Relaxed structures: P63/mmc MnAs(10-10) on Pm-3m SrTiO3(110)

1 cell of MnAs(10-10) on 1 of SrTiO3(110), with [1-210] along [001]; the film is strained by +4.4% and −2.9% in the plane and −0.8% along its normal. The learned potential PET-MAD placed the film on the substrate, for up to three pairs of terminations. DFT then relaxed up to 6 Å on each side of the interface, with the rest of the substrate held and the rest of the film rigid, and the same atoms of each slab alone.

The interface (8 As, 8 Mn, 21 O, 7 Sr and 7 Ti atoms), relaxed in r2SCAN+rVV10:
51
Lattice="3.902 0 0 0 5.5182 0 0 0 44.8" pbc="T T F"
O 1.954 4.438 6.571
O 0.002 2.602 7.477
Ti 1.952 3.034 7.6
Sr 0.001 0.075 7.653
O 1.952 1.203 8.89
O 1.95 3.964 9.15
Ti 1.953 0.065 10.377
Sr 0.001 2.793 10.423
O 0 5.502 10.385
O 1.951 1.38 11.77
O 1.951 4.139 11.77
Sr 0 0 13.149
O 0 2.759 13.149
Ti 1.951 2.759 13.149
O 1.951 1.38 14.529
O 1.951 4.139 14.529
O 0 0 15.908
Ti 1.951 0 15.908
Sr 0 2.759 15.908
O 1.951 1.38 17.288
O 1.951 4.139 17.288
Sr 0 0 18.668
O 0 2.759 18.668
Ti 1.951 2.759 18.668
O 1.958 1.349 20.045
O 1.952 4.086 20.141
O 0.007 0.001 21.438
Ti 1.946 0.006 21.404
Sr 3.889 2.752 21.376
O 1.958 1.464 22.794
O 1.976 4.332 23.02
Sr 3.896 0.086 24.108
O 0.019 2.755 24.069
Ti 1.886 2.78 24.077
O 0.247 4.593 26.195
As 2.116 1.764 26.468
Mn 0.201 0.386 27.54
Mn 0.188 3.199 27.472
As 2.149 4.549 28.696
As 0.189 1.81 29.689
Mn 2.143 0.428 30.795
Mn 2.144 3.175 30.8
As 0.192 4.56 31.861
As 2.143 1.801 32.931
Mn 0.192 0.422 34
Mn 0.192 3.181 34
As 2.143 4.56 35.07
As 0.192 1.801 36.139
Mn 2.143 0.422 37.209
Mn 2.143 3.181 37.209
As 0.192 4.56 38.279

The strained slab of P63/mmc MnAs(10-10) alone (8 As and 8 Mn atoms), relaxed in r2SCAN+rVV10:
16
Lattice="3.902 0 0 0 5.5182 0 0 0 25.6" pbc="T T F"
As 2.147 1.788 7.006
Mn 0.196 0.459 8.057
Mn 0.196 3.118 8.056
As 2.147 4.548 8.95
As 0.196 1.789 10.24
Mn 2.147 0.398 11.196
Mn 2.147 3.179 11.196
As 0.196 4.548 12.265
As 2.147 1.789 13.335
Mn 0.196 0.409 14.404
Mn 0.196 3.168 14.404
As 2.147 4.548 15.474
As 0.196 1.789 16.544
Mn 2.147 0.409 17.613
Mn 2.147 3.168 17.613
As 0.196 4.548 18.683
